Relaxed surfaces of SrLa5Se8 (I-4)

Miller indices refer to the conventional cell with roughly a = 9.1 Å, c = 9.1 Å. A slab's termination, or an adsorbate's site, needn't be the most stable one. Unless it was free, the lattice is the bulk crystal's, which may come from another functional.

A (001) slab (30 La, 48 Se and 6 Sr atoms), relaxed in r2SCAN+rVV10 with the first 32 atoms held:
84
Lattice="9.0949 0 0 0 18.1898 0 0 0 29.249" pbc="T T F"
Se 7.524 3.874 12.356
Se 1.571 5.221 12.356
Se 7.524 12.969 12.356
Se 1.571 14.316 12.356
Sr 4.547 4.547 12.804
Sr 4.547 13.642 12.804
Se 3.874 1.571 13.251
Se 5.221 7.524 13.251
Se 3.874 10.666 13.251
Se 5.221 16.619 13.251
La 6.822 1.159 13.969
La 2.273 7.936 13.969
La 6.822 10.254 13.969
La 2.273 17.031 13.969
Se 0.687 1.608 14.568
Se 8.407 7.487 14.568
Se 0.687 10.703 14.568
Se 8.407 16.582 14.568
La 0 4.547 15.072
La 0 13.642 15.072
Se 6.156 3.86 15.575
Se 2.939 5.235 15.575
Se 6.156 12.955 15.575
Se 2.939 14.33 15.575
La 3.388 2.274 16.174
La 5.707 6.821 16.174
La 3.388 11.369 16.174
La 5.707 15.916 16.174
Se 6.118 0.674 16.893
Se 2.977 8.421 16.893
Se 6.118 9.769 16.893
Se 2.977 17.516 16.893
Se 5.971 1.16 7.922
Se 5.971 10.255 7.922
Sr 8.701 0.11 8.369
Sr 8.701 9.205 8.369
Se 0.555 2.922 8.824
Se 8.601 6.215 8.765
Se 0.555 12.017 8.824
Se 8.601 15.31 8.765
La 6.775 3.625 9.342
La 6.775 12.72 9.342
La 2.272 5.445 9.529
La 2.272 14.54 9.529
Se 5.198 6.267 9.916
Se 5.198 15.362 9.916
Se 3.834 3.009 10.147
Se 3.834 12.104 10.147
La 4.698 0.137 10.41
La 4.698 9.232 10.41
Se 1.802 8.404 10.809
Se 1.802 17.499 10.809
Se 7.555 0.642 11.164
Se 7.555 9.737 11.164
La 1.201 2.209 11.601
La 7.929 6.789 11.602
La 1.201 11.304 11.601
La 7.929 15.884 11.602
Sr 0.002 9.092 17.178
Sr 0.002 18.187 17.178
Se 0.63 2.936 17.692
Se 8.463 6.155 17.69
Se 0.63 12.031 17.692
Se 8.463 15.25 17.69
La 6.852 3.566 18.717
La 2.237 5.516 18.726
La 6.852 12.661 18.717
La 2.237 14.61 18.726
Se 3.791 2.891 19.26
Se 5.3 6.193 19.261
Se 3.791 11.986 19.26
Se 5.3 15.287 19.261
La 4.548 9.091 19.374
La 4.548 18.186 19.374
Se 7.331 0.946 20.283
Se 1.758 8.151 20.271
Se 7.331 10.04 20.283
Se 1.758 17.246 20.271
La 1.07 1.965 20.402
La 8.02 7.128 20.399
La 1.07 11.06 20.402
La 8.02 16.222 20.399
Se 0.006 4.551 20.993
Se 0.006 13.645 20.993

A (112) slab (15 La, 24 Se and 3 Sr atoms), relaxed in r2SCAN+rVV10 with the first 18 atoms held:
42
Lattice="7.87 0 0 0 12.8621 0 0 0 26.5791" pbc="T T F"
Se 6.779 4.808 11.289
Se 2.863 11.234 11.345
Se 4.157 2.581 11.527
Se 0.284 0.651 11.552
Se 5.715 8.054 12.04
Se 1.826 8.059 12.077
La 7.816 10.435 12.523
La 3.918 5.643 12.574
La 6.529 2.427 13.431
Se 1.563 3.85 13.357
Se 5.501 12.211 13.424
La 2.629 0.788 13.483
Sr 7.844 6.431 13.93
La 3.909 9.647 13.93
Se 1.523 11.239 14.996
Se 5.477 4.803 15.052
Se 6.771 9.012 15.234
Se 2.899 7.082 15.259
Se 5.803 6.682 7.983
Se 1.88 9.421 7.963
Se 3.102 1.516 8.37
Se 7.16 1.846 8.394
La 5.142 3.922 8.88
La 1.22 12.153 8.904
La 0.128 7.536 9.597
La 4.065 8.577 9.588
Se 6.686 10.385 9.628
Se 2.715 5.696 9.659
Sr 5.237 0.106 10.161
La 1.323 3.129 10.238
Se 0.448 1.678 16.047
Se 4.409 1.561 16.103
La 2.526 4.178 16.246
La 6.491 11.932 16.292
La 1.271 8.866 17.046
La 5.277 7.21 17.116
Se 4.095 10.086 17.286
Se 0.181 5.952 17.405
La 6.351 3.492 17.492
Sr 2.417 12.633 17.585
Se 4.102 4.954 18.619
Se 0.126 11.028 18.625

A (211) slab (15 La, 24 Se and 3 Sr atoms), relaxed in r2SCAN+rVV10 with the first 18 atoms held:
42
Lattice="7.87 0 0 -0.0257 12.8464 0 0 0 26.6161" pbc="T T F"
Se 0.271 8.884 11.337
Se 4.182 2.432 11.373
Se 5.503 6.595 11.531
Se 1.588 4.651 11.556
Se 3.1 12.033 12.143
Se 7.081 12.068 12.129
La 1.32 1.62 12.575
La 5.27 9.656 12.553
Se 6.804 3.341 13.42
Se 2.924 7.916 13.401
La 3.944 4.871 13.5
Sr 0 6.439 13.503
La 5.227 0.797 13.962
La 1.299 10.431 13.998
Se 2.912 2.466 15.049
Se 6.797 8.86 15.085
Se 0.273 0.177 15.243
Se 4.203 11.079 15.267
Se 3.157 0.561 7.942
Se 7.326 10.545 7.883
Se 4.506 5.427 8.448
Se 0.56 5.768 8.457
La 2.568 3.217 8.89
La 6.505 7.985 8.899
Sr 5.473 12.522 9.473
La 1.494 11.566 9.582
Se 0.148 1.602 9.701
Se 4.052 9.635 9.67
La 6.584 4.111 10.284
La 2.643 7.105 10.263
Se 5.723 5.57 16.117
Se 1.854 5.7 16.178
La 0.011 3.101 16.295
La 3.924 8.132 16.289
La 6.601 11.248 17.091
Se 5.506 1.295 17.344
Se 1.486 9.9 17.313
Sr 2.639 12.809 17.254
La 3.782 3.709 17.526
La 7.635 7.47 17.519
Se 1.533 2.383 18.702
Se 5.467 9.032 18.664

A (100) slab (15 La, 24 Se and 3 Sr atoms), relaxed in r2SCAN+rVV10 with the first 16 atoms held:
42
Lattice="9.0727 0 0 0 9.0949 0 0 0 29.245" pbc="T T F"
Se 0.447 8.421 12.33
Se 1.764 5.235 12.367
La 7.907 5.707 13.032
La 3.371 7.936 13.034
Se 4.984 5.221 13.736
Se 6.301 8.407 13.699
La 5.702 2.273 14.148
Se 2.772 1.608 14.619
Se 8.625 2.977 14.633
Sr 0 0 15.307
La 2.268 4.547 15.307
Se 8.625 6.118 15.98
Se 2.772 7.487 15.994
La 5.702 6.822 16.466
Se 6.301 0.687 16.915
Se 4.984 3.874 16.878
Se 5.658 2.078 8.135
Se 0.145 0.412 8.847
La 3.047 1.134 8.799
La 8.18 3.239 8.775
Se 1.963 3.927 9.044
La 1.123 6.802 9.858
Se 3.992 7.572 9.932
Se 7.335 6.037 9.953
Sr 4.665 4.515 10.505
La 6.628 9.086 10.456
Se 4.047 1.592 11.521
Se 7.34 2.83 11.519
La 1.196 2.311 12.131
La 3.422 1.205 17.596
La 7.963 3.453 17.615
Se 0.484 0.727 18.135
Se 1.771 4.015 18.499
La 1.08 6.948 18.738
Se 7.259 6.161 19.067
Se 4.033 7.505 19.182
Sr 4.773 4.547 19.858
La 6.597 9.038 19.891
Se 3.986 1.678 20.534
Se 7.411 2.792 20.485
La 1.062 1.827 20.789
Se 0.121 8.292 21.333

A (121) slab (15 La, 24 Se and 3 Sr atoms), relaxed in r2SCAN+rVV10 with the first 18 atoms held:
42
Lattice="7.87 0 0 0.0257 12.8464 0 0 0 26.6231" pbc="T T F"
Se 2.305 0.846 11.341
Se 6.282 7.235 11.38
Se 4.958 3.118 11.531
Se 1.066 4.966 11.586
Se 3.404 10.448 12.088
Se 7.385 10.419 12.111
Sr 5.23 0.021 12.57
La 1.316 8.012 12.575
Se 7.597 1.808 13.418
Se 3.688 6.286 13.394
La 2.643 3.227 13.52
La 6.55 4.84 13.498
La 1.311 12.088 13.931
La 5.215 8.878 13.967
Se 3.641 0.817 15.092
Se 7.561 7.274 15.053
Se 2.343 9.546 15.243
Se 6.321 11.394 15.297
Se 7.323 9.282 7.968
Se 3.401 11.779 7.989
Se 2.071 3.767 8.442
Se 5.938 4.123 8.399
Sr 0.097 6.413 8.757
La 4.036 1.65 8.912
La 5.147 9.943 9.62
La 1.191 10.992 9.614
Se 6.515 12.834 9.645
Se 2.552 8.097 9.684
La 7.811 2.576 10.238
La 3.908 5.519 10.183
Se 0.734 3.985 16.082
Se 4.737 4.037 16.08
La 6.571 1.485 16.284
Sr 2.667 6.564 16.331
La 0.035 9.631 17.135
La 3.918 11.324 17.106
Se 5.068 8.436 17.359
Se 1.11 12.551 17.369
La 2.742 2.188 17.515
La 6.691 5.929 17.499
Se 4.981 0.744 18.66
Se 0.97 7.363 18.723

A (231) slab (25 La, 40 Se and 5 Sr atoms), relaxed in r2SCAN+rVV10 with the first 31 atoms held:
70
Lattice="7.87 0 0 2.6661 19.6186 0 0 0 29.202" pbc="T T F"
La 6.575 10.166 12.104
Se 2.343 1.843 12.278
Se 3.713 11.606 12.276
Se 6.321 3.648 12.681
Sr 5.281 18.225 12.712
Se 3.667 5.915 12.908
La 5.241 14.043 13.329
Se 4.982 0.2 13.882
La 9.207 17.202 13.9
Se 7.586 12.263 14.091
La 6.571 6.452 14.228
Se 4.77 8.903 14.228
Se 8.659 8.936 14.211
La 7.898 1.575 14.251
La 3.935 3.162 14.534
Se 1.073 4.602 14.706
Se 2.369 14.458 14.708
Sr 2.64 11.22 15.142
Se 6.347 16.262 15.111
Se 3.692 18.529 15.338
La 2.6 7.038 15.759
La 6.567 10.198 16.331
Se 5.007 12.815 16.313
Se 4.946 5.259 16.521
Se 6.019 1.932 16.641
Se 2.13 1.899 16.658
La 7.924 14.189 16.681
La 6.597 19.066 16.658
La 3.961 15.777 16.965
Se 7.599 7.454 17.138
Se 8.969 17.217 17.137
Se 3.49 17.999 8.043
Se 2.499 14.265 8.939
Se 7.328 3.086 9.348
La 1.467 0.927 9.427
Se 3.324 3.483 9.389
La 3.758 11.611 9.357
La 5.122 15.897 9.494
La 9.262 17.09 9.781
Se 6.609 18.696 9.752
Se 4.777 8.838 9.875
Sr 5.38 5.599 10.181
Se 8.944 10.673 10.269
Se 6.175 13.017 10.357
La 5.178 1.559 10.894
La 1.259 4.448 11.425
Se 7.785 7.1 11.404
La 9.088 13.459 11.633
Se 10.228 19.301 11.618
Se 7.335 15.908 11.81
La 2.617 8.639 11.867
Se 3.394 15.955 11.861
Se 3.711 9.293 17.511
Sr 7.994 4.357 17.634
Se 8.928 11.475 17.661
La 7.83 0.012 18.025
La 4.26 3.127 18.725
Se 4.845 17.917 18.86
Se 2.51 5.901 18.976
La 5.26 7.126 18.98
La 3.998 11.999 19.065
Se 2.062 14.481 19.19
La 1.334 8.793 19.279
Se 6.025 14.344 19.293
Se 5.232 0.303 19.555
Se 6.394 9.993 19.748
Sr 7.589 16.891 19.812
Se 6.267 4.649 20.099
La 8.063 12.421 20.285
Se 2.401 10.74 21.208

A (312) slab (25 La, 40 Se and 5 Sr atoms), relaxed in r2SCAN+rVV10 with the first 31 atoms held:
70
Lattice="7.87 0 0 2.5891 19.6289 0 0 0 29.1991" pbc="T T F"
La 1.329 8.302 12.116
Se 4.189 6.784 12.327
Se 5.503 16.637 12.287
La 2.681 0.206 12.711
Se 9.458 14.732 12.678
Se 4.182 12.518 12.919
La 2.612 4.389 13.341
Se 2.924 18.287 13.873
La 6.58 1.241 13.983
Se 8.167 6.233 14.092
Se 3.125 9.478 14.288
Se 7.107 9.509 14.268
La 9.19 11.949 14.252
Sr 7.87 16.856 14.252
La 3.944 15.316 14.545
Se 5.529 4.022 14.716
Se 6.804 13.798 14.756
Se 1.614 2.117 15.107
La 5.296 7.221 15.14
Se 6.797 19.533 15.348
La 5.227 11.403 15.77
Se 2.95 5.672 16.302
La 1.325 8.255 16.412
Se 2.912 13.247 16.521
Sr 7.896 4.242 16.681
Se 5.74 16.492 16.717
Se 9.721 16.523 16.697
La 3.935 18.963 16.681
La 3.97 2.701 16.974
Se 8.143 11.037 17.145
Se 6.83 1.183 17.185
Se 4.545 0.254 8.006
Se 5.487 4.196 8.959
Sr 2.808 2.595 9.367
La 4.165 6.87 9.418
Se 8.447 15.199 9.406
La 6.429 17.441 9.444
Se 4.508 14.837 9.477
La 6.477 1.285 9.786
Se 3.945 19.33 9.823
Se 3.071 9.673 9.861
Se 6.847 7.707 10.276
La 2.527 12.823 10.349
Se 1.731 5.444 10.447
La 2.668 16.878 10.933
Se 8.049 11.366 11.435
La 6.617 13.965 11.552
Se 8.129 18.765 11.62
La 6.691 4.968 11.65
Sr 5.317 9.813 11.849
Se 0.565 2.467 11.853
Se 4.509 2.459 11.902
Se 4.231 9.133 17.537
La 7.835 14.07 17.597
Se 6.815 6.929 17.686
La 7.86 18.442 18.053
La 3.635 15.321 18.765
Se 3.113 0.566 18.922
Se 5.463 12.646 18.938
La 3.948 6.396 19.09
Sr 2.686 11.301 19.111
Se 5.84 3.887 19.291
Se 1.929 4.084 19.32
La 6.61 9.673 19.28
Se 2.638 18.226 19.609
La 0.407 1.555 19.662
Se 1.496 8.357 19.707
Se 9.375 13.915 20.065
La 7.678 5.943 20.326
Se 5.533 7.747 21.204

A (123) slab (25 La, 40 Se and 5 Sr atoms), relaxed in r2SCAN+rVV10 with the first 30 atoms held:
70
Lattice="7.87 0 0 2.6148 19.6461 0 0 0 29.1587" pbc="T T F"
La 5.244 9.803 12.117
Se 8.116 8.378 12.33
Se 9.386 18.21 12.285
La 6.533 1.768 12.735
Se 5.513 16.319 12.674
Se 8.092 14.041 12.9
La 6.524 5.956 13.311
Se 4.178 0.155 13.842
Sr 2.589 2.798 13.918
Se 4.138 7.72 14.058
Se 3.074 11.05 14.183
Se 7.055 11.062 14.218
La 5.176 13.48 14.208
La 3.888 18.418 14.184
La 7.859 16.818 14.544
Se 1.516 5.579 14.711
Se 2.86 15.393 14.757
Se 5.513 3.688 15.101
La 1.278 8.783 15.162
Se 0.222 1.41 15.327
La 9.139 12.971 15.738
Se 6.792 7.17 16.269
Sr 5.204 9.813 16.345
Se 6.753 14.735 16.485
La 5.176 0.848 16.635
La 3.888 5.787 16.611
Se 5.689 18.065 16.609
Se 9.67 18.077 16.644
La 7.859 4.187 16.971
Se 4.131 12.594 17.138
Se 0.434 1.915 8.071
Se 1.451 5.654 8.929
Sr 8.024 8.45 9.251
Se 4.506 16.849 9.331
Se 8.317 16.49 9.381
La 10.31 18.988 9.427
La 6.677 4.125 9.493
Se 5.232 1.295 9.822
La 2.523 2.841 9.794
Se 7.018 11.373 9.898
Se 2.93 9.333 10.296
La 6.392 14.465 10.324
Se 5.615 6.952 10.432
La 6.566 18.483 10.901
Se 4.068 12.89 11.408
Sr 2.606 15.528 11.432
Se 1.512 0.635 11.592
La 2.699 6.533 11.56
Se 4.486 4.046 11.798
La 9.205 11.331 11.807
Se 8.36 4.003 11.861
Se 2.8 2.805 17.088
Se 8.17 10.679 17.488
La 3.841 15.626 17.605
Se 2.866 8.469 17.665
La 1.259 0.395 17.987
Sr 7.534 16.922 18.825
Se 6.913 2.08 18.88
La 6.55 12.847 18.911
Se 9.312 14.102 18.905
La 7.819 7.982 19.039
Se 1.925 5.467 19.19
Se 5.807 5.643 19.254
La 2.644 11.212 19.317
Se 3.823 0.246 19.554
La 4.206 3.176 19.611
Se 5.431 10.012 19.781
Se 5.358 15.23 20.044
La 3.763 7.569 20.294
Se 1.524 9.252 21.184

A (211) slab (15 La, 24 Se and 3 Sr atoms), relaxed in r2SCAN+rVV10 with the first 18 atoms held:
42
Lattice="7.87 0 0 -0.0257 12.8464 0 0 0 26.7503" pbc="T T F"
Se 1.568 2.442 11.349
Se 5.527 8.894 11.313
Se 6.844 4.661 11.531
Se 2.888 6.606 11.507
Se 0.485 12.044 12.119
Se 4.466 12.078 12.105
La 2.655 9.666 12.529
La 6.575 1.631 12.551
Se 4.189 3.351 13.396
Se 0.309 7.926 13.377
La 1.329 4.882 13.476
Sr 5.255 6.449 13.479
La 2.612 0.808 13.938
La 6.554 10.442 13.974
Se 0.297 2.476 15.024
Se 4.182 8.87 15.061
Se 5.529 0.188 15.219
Se 1.588 11.089 15.243
Se 4.58 10.64 7.898
Se 1.964 5.499 8.398
Se 5.841 5.805 8.441
La 3.834 7.981 8.898
La 7.807 3.52 8.982
Se 5.591 1.532 9.57
Se 1.386 9.739 9.606
Sr 2.787 12.611 9.573
La 6.533 11.332 9.817
La 4.01 4.083 10.253
La 0.06 7.176 10.269
Se 7.018 5.591 15.729
Se 3.163 5.555 16.212
La 5.153 3.053 16.255
La 1.318 8.113 16.514
La 3.965 11.28 17.077
Sr 0.065 0.101 17.197
Se 6.755 10.008 17.17
Se 2.838 1.379 17.284
La 5.382 7.402 17.629
La 0.9 4.103 17.673
Se 6.654 2.418 18.641
Se 3.152 9.034 18.665
Se 0.095 6.667 18.865

A (121) slab (15 La, 24 Se and 3 Sr atoms), relaxed in r2SCAN+rVV10 with the first 17 atoms held:
42
Lattice="7.87 0 0 0.0257 12.8464 0 0 0 26.72" pbc="T T F"
Se 3.667 7.224 11.326
Se 2.343 3.107 11.477
Se 6.321 4.955 11.531
Se 0.789 10.437 12.034
Se 4.77 10.408 12.057
Sr 2.615 0.01 12.516
La 6.571 8.001 12.52
Se 1.073 6.276 13.34
Se 4.982 1.797 13.364
La 3.935 4.829 13.444
La 0.028 3.217 13.465
La 2.6 8.867 13.913
La 6.567 12.078 13.876
Se 1.026 0.806 15.037
Se 4.946 7.264 14.998
Se 7.599 9.536 15.189
Se 3.706 11.384 15.243
Se 0.846 11.725 7.928
Se 3.304 4.109 8.341
Se 7.333 3.751 8.398
Sr 5.395 6.194 8.836
La 1.468 1.642 8.851
Se 7.689 8.14 9.54
Se 3.955 12.745 9.514
La 2.534 9.992 9.705
La 6.603 11.128 9.786
La 1.288 5.545 10.149
La 5.185 2.5 10.221
Se 7.569 0.827 11.222
Se 6.143 4.099 15.664
Se 2.147 4.065 16.106
Sr 0.195 6.603 16.289
La 3.949 1.531 16.468
La 5.26 9.541 17.081
La 1.312 11.273 17.061
Se 6.371 12.457 17.189
Se 2.521 8.401 17.311
La 7.742 2.251 17.568
La 4.382 5.572 17.605
Se 2.109 0.683 18.637
Se 6.355 7.388 18.648
Se 5.179 3.022 18.804

A (110) slab (10 La, 16 Se and 2 Sr atoms), relaxed in r2SCAN+rVV10 with the first 11 atoms held:
28
Lattice="7.87 0 0 -2.6404 7.4138 0 0 0 27.8511" pbc="T T F"
Se 4.203 3.134 11.67
La 5.201 6.007 11.824
Se 1.549 1.066 12.628
Se 0.248 4.829 12.623
La 6.559 2.351 13.463
Se 2.886 6.908 13.6
Sr 2.615 3.707 14.251
Se 5.539 5.036 14.902
La 0.015 6.967 15.039
Se 0.485 1.817 15.874
Se 4.466 1.854 15.879
Sr 0.184 0.012 8.018
Se 2.857 1.435 8.44
La 5.12 3.236 8.873
Se 3.212 5.529 9.253
Se -0.752 5.371 9.36
La 1.322 3.27 10.252
Se 6.809 1.294 10.424
La 1.3 7.314 10.881
Se 1.561 5.023 16.724
La 3.958 6.954 16.815
La 6.455 3.68 17.663
Se -1.028 6.801 18.123
La 2.56 2.292 18.202
Se 5.264 1.091 19.123
Se 4.078 4.768 19.068
La 1.418 5.907 19.593
Se 0.407 3.241 19.949

A (501) slab (30 La, 48 Se and 6 Sr atoms), relaxed in r2SCAN+rVV10 with the first 33 atoms held:
84
Lattice="9.0949 0 0 -4.5474 23.133 0 0 0 26.3441" pbc="T T F"
Se 2.977 10.99 11.39
Se 0.687 22.613 11.387
La 5.707 2.484 11.463
Se 5.221 5.488 11.578
Se -1.608 16.996 11.574
Se -0.687 4.19 11.8
Se 1.608 7.83 12.009
La 2.273 4.865 12.123
Sr 0 10.683 12.139
La 3.388 21.169 12.356
La 4.547 8.46 12.584
La -2.273 14.216 12.612
Se 6.118 11.254 12.711
Se 3.874 15.002 12.875
Se 2.977 2.094 13.174
Se 0.687 13.718 13.17
La 1.159 16.721 13.247
Se 7.487 8.101 13.358
Se 0.674 19.726 13.362
Se 3.86 18.427 13.584
Se -2.939 22.068 13.793
Sr 0 1.788 13.922
La -2.274 19.102 13.907
La 3.388 12.273 14.139
La 6.822 5.321 14.396
La 0 22.697 14.368
Se 6.118 2.359 14.495
Se 3.874 6.106 14.658
Se 0.687 4.822 14.954
La 1.159 7.825 15.03
Se -1.571 16.331 14.957
Se 0.674 10.83 15.145
Se 2.939 22.338 15.141
Se 0.343 0.318 7.846
Se -2.761 17.823 7.974
Se 3.28 11.657 8.075
La -3.454 20.616 8.086
Se -0.76 21.796 8.252
Se 6.357 2.871 8.496
Sr 4.315 5.247 8.692
La 2.059 22.921 8.754
Se 1.278 5.975 8.941
La -1.181 15.67 9.029
La 0.133 3.064 9.095
La 2.217 9.107 9.191
Se -0.687 9.597 9.316
Se 2.966 20.09 9.429
Se 5.082 8.26 9.49
La 5.791 11.316 9.644
Se 5.286 14.47 9.748
Se 2.998 2.801 9.844
Se -0.616 13.019 10.038
Se 1.609 16.589 10.044
Sr 0.004 19.496 10.202
La 2.404 13.66 10.295
La -1.212 7.011 10.585
La 4.552 17.447 10.553
La 2.324 0.042 10.724
Se -2.995 20.204 10.985
Se 8.427 0.781 11.123
Se 6.128 13.233 15.484
Se 3.951 9.569 15.597
La 6.893 10.331 15.743
Sr 4.451 15.885 15.827
La 3.347 3.251 15.94
La -0.008 13.835 16.158
La 2.422 19.656 16.241
Se 1.535 16.742 16.406
Se -0.6 20.409 16.445
Se 7.545 7.496 16.706
Se 5.323 18.834 16.831
La -3.343 22.069 16.857
Se 2.795 13.244 16.963
Se 3.892 0.623 17.125
Se 0.589 2.039 17.095
La 6.829 1.143 17.333
Sr 4.665 6.992 17.415
La -1.075 17.811 17.394
Se 6.016 4.191 17.529
La -0.132 5.104 17.703
La 1.828 10.565 17.762
Se 1.773 7.457 18.08
Se -0.813 11.635 18.156
Se 3.295 21.693 18.461
